Relaxed crystal structures

CsTmO2 (P63/mmc), relaxed in r2SCAN:
{"group": "P6_3/mmc", "cell": {"a": 3.473, "c": 13.602}, "sites": [["Tm", "2a", 0, 0, 0], ["Cs", "2d", "1/3", "2/3", 0.75], ["O", "4f", "1/3", "2/3", 0.0809]]}

TmGaO3 (P63/mmc), relaxed in r2SCAN:
{"group": "P6_3/mmc", "cell": {"a": 3.455, "c": 11.577}, "sites": [["Tm", "2a", 0, 0, 0], ["Ga", "2c", "1/3", "2/3", 0.25], ["O", "2b", 0, 0, 0.25], ["O", "4f", "1/3", "2/3", 0.0862]]}

TmBiO3 (R-3), relaxed in r2SCAN:
{"group": "R-3", "cell": {"a": 5.67, "c": 18.291}, "sites": [["Bi", "6c", 0, 0, 0.3838], ["Tm", "6c", 0, 0, 0.1628], ["O", "18f", 0.3265, -0.0034, 0.2307]]}

Tm2WO6 (P312), relaxed in PBE:
{"group": "P312", "cell": {"a": 5.41, "c": 4.736}, "sites": [["Tm", "1a", 0, 0, 0], ["Tm", "1f", "2/3", "1/3", 0.5], ["W", "1d", "1/3", "2/3", 0.5], ["O", "6l", 0.3278, 0.3658, 0.2718]]}

TmTa3O6 (P-62m), relaxed in PBE:
{"group": "P-62m", "cell": {"a": 5.055, "c": 5.753}, "sites": [["Tm", "1a", 0, 0, 0], ["Ta", "3g", 0.3377, 0, 0.5], ["O", "6i", 0.6756, 0, 0.2694]]}

TmTa3O6 (R32), relaxed in r2SCAN:
{"group": "R32", "cell": {"a": 5.016, "c": 17.163}, "sites": [["Tm", "3a", 0, 0, 0], ["Ta", "9e", 0.3312, 0, 0.5], ["O", "18f", 0.6753, 0.0012, 0.0897]]}

TmCuO3 (P63/mmc), relaxed in r2SCAN:
{"group": "P6_3/mmc", "cell": {"a": 3.557, "c": 10.735}, "sites": [["Tm", "2a", 0, 0, 0], ["Cu", "2c", "1/3", "2/3", 0.25], ["O", "2b", 0, 0, 0.25], ["O", "4f", "1/3", "2/3", 0.0831]]}

CsTmO2 (R-3m), relaxed in r2SCAN:
{"group": "R-3m", "cell": {"a": 3.472, "c": 20.45}, "sites": [["Tm", "3a", 0, 0, 0], ["Cs", "3b", 0, 0, 0.5], ["O", "6c", 0, 0, 0.2795]]}

Nd3TmO6 (P3m1), relaxed in r2SCAN:
{"group": "P3m1", "cell": {"a": 3.786, "c": 11.909}, "sites": [["Tm", "1b", "1/3", "2/3", 0.115], ["Nd", "1c", "2/3", "1/3", 0.3584], ["Nd", "1b", "1/3", "2/3", 0.614], ["Nd", "1c", "2/3", "1/3", 0.8744], ["O", "1a", 0, 0, -0.0048], ["O", "1c", "2/3", "1/3", 0.1543], ["O", "1b", "1/3", "2/3", 0.2981], ["O", "1a", 0, 0, 0.4808], ["O", "1c", "2/3", "1/3", 0.6669], ["O", "1b", "1/3", "2/3", 0.8142]]}

Tm4O5Te (P-3m1), relaxed in r2SCAN:
{"group": "P-3m1", "cell": {"a": 3.714, "c": 12.731}, "sites": [["Tm", "2d", "1/3", "2/3", 0.1078], ["Tm", "2d", "1/3", "2/3", 0.6736], ["Te", "1b", 0, 0, 0.5], ["O", "1a", 0, 0, 0], ["O", "2d", "1/3", "2/3", 0.8498], ["O", "2d", "1/3", "2/3", 0.2831]]}

Tm2O2Te (P-3m1), relaxed in r2SCAN:
{"group": "P-3m1", "cell": {"a": 3.833, "c": 7.092}, "sites": [["Tm", "2d", "1/3", "2/3", 0.307], ["O", "2d", "1/3", "2/3", 0.6187], ["Te", "1a", 0, 0, 0]]}
